Relaxed crystal structures

WOs4 (P21/m), relaxed in r2SCAN:
{"group": "P2_1/m", "cell": {"a": 4.772, "b": 4.36, "c": 7.318, "beta": 109.18}, "sites": [["W", "2e", 0.7367, 0.25, 0.8011], ["Os", "2e", 0.3328, 0.25, -0.0002], ["Os", "2e", 0.5362, 0.25, 0.3989], ["Os", "2e", 0.9287, 0.25, 0.2031], ["Os", "2e", 0.1303, 0.25, 0.5959]]}

WOs3B (P63/mmc), relaxed in r2SCAN:
{"group": "P6_3/mmc", "cell": {"a": 5.842, "c": 4.402}, "sites": [["W", "2c", "1/3", "2/3", 0.25], ["Os", "6h", 0.8184, 0.6368, 0.25], ["B", "2a", 0, 0, 0]]}

WOs3Ir (P21/m), relaxed in r2SCAN:
{"group": "P2_1/m", "cell": {"a": 4.783, "b": 4.355, "c": 7.295, "beta": 109.04}, "sites": [["W", "2e", 0.7368, 0.25, 0.8008], ["Ir", "2e", 0.3293, 0.25, -0.0033], ["Os", "2e", 0.5361, 0.25, 0.3975], ["Os", "2e", 0.934, 0.25, 0.2063], ["Os", "2e", 0.1264, 0.25, 0.5962]]}

WOs4 (Cmcm), relaxed in r2SCAN:
{"group": "Cmcm", "cell": {"a": 13.847, "b": 4.758, "c": 4.367}, "sites": [["W", "4c", 0, 0.3211, 0.25], ["Os", "8g", 0.201, 0.3354, 0.25], ["Os", "8g", 0.3971, 0.3286, 0.25]]}
